Relaxed point defects in Ir2ZnAl (P4/mmm)

Each is one defect in a periodic cell, named by the atoms that it adds and removes. Nearby atoms may have rearranged, and its site needn't be the most stable one. Unless it was free, the lattice is the bulk crystal's, which may come from another functional.

One Ir vacancy (Al16Ir31Zn16), relaxed in r2SCAN:
63
Lattice="5.9796 5.9796 -6.0135 5.9796 -5.9796 -6.0135 -5.9796 -5.9796 -6.0135" pbc="T T T"
Al 4.516 -4.516 -15.081
Ir 3.008 -5.98 -13.579
Ir 2.989 -2.989 -13.558
Ir 5.98 -3.008 -13.579
Zn 1.499 -7.468 -12.035
Zn 1.499 -4.491 -12.035
Zn 4.482 -4.482 -12.029
Zn 4.491 -1.499 -12.035
Zn 7.468 -1.499 -12.035
Zn 1.414 -1.414 -11.958
Ir 0 -8.956 -10.495
Ir 0 -5.98 -10.48
Ir 2.989 -5.98 -10.496
Ir 0 -3.004 -10.495
Ir 2.971 -2.971 -10.508
Ir 5.98 -2.989 -10.496
Ir 3.004 0 -10.495
Ir 5.98 0 -10.48
Ir 8.956 0 -10.495
Al -1.464 -1.464 -9.068
Al 1.464 -1.464 -9.068
Al 1.464 1.464 -9.068
Al -1.509 -7.47 -9.008
Al 1.509 -7.47 -9.008
Al -1.509 -4.489 -9.008
Al 1.509 -4.489 -9.008
Al 4.474 -4.474 -9.03
Al 4.489 -1.509 -9.008
Al 7.47 -1.509 -9.008
Al 4.489 1.509 -9.008
Al 7.47 1.509 -9.008
Ir 0 -2.971 -7.565
Ir 0 0 -7.58
Ir 2.971 0 -7.565
Ir -3.015 -5.98 -7.523
Ir 0 -5.98 -7.544
Ir 3.015 -5.98 -7.523
Ir -2.991 -2.991 -7.544
Ir 2.991 -2.991 -7.544
Ir 5.98 -3.015 -7.523
Ir 5.98 0 -7.544
Ir 2.991 2.991 -7.544
Ir 5.98 3.015 -7.523
Zn -1.488 -4.481 -6.022
Zn 1.488 -4.481 -6.022
Zn -1.498 -1.498 -6.016
Zn 1.498 -1.498 -6.016
Zn 4.481 -1.488 -6.022
Zn 1.498 1.498 -6.016
Zn 4.481 1.488 -6.022
Zn -4.565 -4.565 -5.944
Zn 4.565 -4.565 -5.944
Zn 4.565 4.565 -5.944
Ir -3.008 -3.008 -4.494
Ir 0 -2.991 -4.483
Ir 3.008 -3.008 -4.494
Ir 0 0 -4.498
Ir 2.991 0 -4.483
Ir 3.008 3.008 -4.494
Al -1.506 -1.506 -3.017
Al 1.506 -1.506 -3.017
Al 1.506 1.506 -3.017
Ir 0 0 -1.582

One Zn vacancy (Al16Ir32Zn15), relaxed in r2SCAN:
63
Lattice="5.9796 5.9796 -6.0135 5.9796 -5.9796 -6.0135 -5.9796 -5.9796 -6.0135" pbc="T T T"
Al 4.492 -4.485 -15.045
Ir 2.99 -5.978 -13.558
Ir 2.99 -2.991 -13.558
Ir 5.982 -2.992 -13.561
Zn 1.495 -7.505 -12.027
Zn 1.495 -4.485 -12.027
Zn 4.486 -4.485 -12.027
Zn 1.495 -1.465 -12.027
Zn 4.481 -1.492 -12.027
Zn 7.474 -1.496 -12.027
Ir 0.014 -8.983 -10.513
Ir 0 -5.978 -10.496
Ir 2.99 -5.978 -10.496
Ir 0 -2.991 -10.496
Ir 2.99 -2.991 -10.496
Ir 5.982 -2.992 -10.493
Ir 0.014 0.014 -10.513
Ir 2.976 0.014 -10.513
Ir 5.981 0 -10.496
Ir 8.968 0 -10.496
Al 1.495 1.495 -9.06
Al -1.495 -7.474 -9.02
Al 1.495 -7.482 -9.031
Al -1.503 -4.485 -9.009
Al 1.495 -4.485 -9.02
Al 4.492 -4.485 -9.009
Al -1.495 -1.495 -9.02
Al 1.495 -1.487 -9.031
Al 4.485 -1.495 -9.02
Al 7.474 -1.503 -9.009
Al 4.477 1.495 -9.031
Al 7.474 1.495 -9.02
Ir -3.003 -5.966 -7.527
Ir 0.001 -5.98 -7.545
Ir 2.988 -5.98 -7.545
Ir -3.003 -3.003 -7.527
Ir 0.001 -2.99 -7.545
Ir 2.988 -2.99 -7.545
Ir 5.993 -3.003 -7.527
Ir 0.003 0.003 -7.547
Ir 2.987 0.003 -7.547
Ir 5.98 0.001 -7.545
Ir 2.987 2.987 -7.547
Ir 5.98 2.988 -7.545
Zn -1.525 -4.485 -6.013
Zn 1.495 -4.485 -6.013
Zn 4.515 -4.485 -6.013
Zn -1.498 -1.498 -6.013
Zn 1.495 -1.494 -6.013
Zn 4.488 -1.498 -6.013
Zn 1.495 1.495 -6.013
Zn 4.483 1.495 -6.013
Zn 4.488 4.488 -6.013
Ir -3.003 -3.003 -4.499
Ir 0.001 -2.99 -4.482
Ir 2.988 -2.99 -4.482
Ir 0.003 0.003 -4.48
Ir 2.987 0.003 -4.48
Ir 2.987 2.987 -4.48
Al -1.495 -1.495 -3.007
Al 1.495 -1.487 -2.996
Al 1.495 1.495 -2.967
Ir 0.014 0.014 -1.514

One Al vacancy (Al15Ir32Zn16), relaxed in r2SCAN:
63
Lattice="5.9796 5.9796 -6.0135 5.9796 -5.9796 -6.0135 -5.9796 -5.9796 -6.0135" pbc="T T T"
Al 4.526 -4.485 -15.034
Ir 2.989 -5.978 -13.561
Ir 2.989 -2.991 -13.561
Ir 5.995 -3.005 -13.57
Zn 1.495 -7.483 -12.021
Zn 1.495 -4.485 -12.027
Zn 4.493 -4.485 -12.033
Zn 1.495 -1.487 -12.021
Zn 4.485 -1.495 -12.027
Zn 7.474 -1.503 -12.033
Ir 0.016 -8.985 -10.484
Ir 0.002 -5.978 -10.493
Ir 2.988 -5.978 -10.493
Ir 0.002 -2.991 -10.493
Ir 2.988 -2.991 -10.493
Ir 5.979 -2.989 -10.491
Ir 0.016 0.016 -10.484
Ir 2.974 0.016 -10.484
Ir 5.981 0.002 -10.493
Ir 8.968 0.002 -10.493
Al -1.481 -7.488 -9.02
Al 1.495 -7.515 -9.02
Al -1.495 -4.485 -9.02
Al 1.495 -4.485 -9.02
Al 4.484 -4.485 -9.02
Al -1.481 -1.481 -9.02
Al 1.495 -1.454 -9.02
Al 4.471 -1.481 -9.02
Al 7.474 -1.495 -9.02
Al 4.444 1.495 -9.02
Al 7.474 1.495 -9.02
Ir 0.016 0.016 -7.556
Ir 2.974 0.016 -7.556
Ir 2.974 2.974 -7.556
Ir -2.989 -5.98 -7.549
Ir 0.002 -5.978 -7.547
Ir 2.988 -5.978 -7.547
Ir -2.989 -2.989 -7.549
Ir 0.002 -2.991 -7.547
Ir 2.988 -2.991 -7.547
Ir 5.979 -2.989 -7.549
Ir 5.981 0.002 -7.547
Ir 5.981 2.988 -7.547
Zn -4.485 -4.485 -5.984
Zn -1.503 -4.485 -6.008
Zn 1.495 -4.485 -6.013
Zn 4.493 -4.485 -6.008
Zn -1.495 -1.495 -6.013
Zn 1.495 -1.487 -6.019
Zn 4.485 -1.495 -6.013
Zn 1.495 1.495 -6.043
Zn 4.477 1.495 -6.019
Zn 4.485 4.485 -6.013
Ir -3.005 -3.005 -4.471
Ir 0.001 -2.991 -4.48
Ir 2.989 -2.991 -4.48
Ir 0 0 -4.478
Ir 2.99 0 -4.478
Ir 2.99 2.99 -4.478
Al -1.508 -1.508 -3.007
Al 1.495 -1.495 -3.007
Al 1.495 1.495 -3.007
Ir 0 0 -1.536
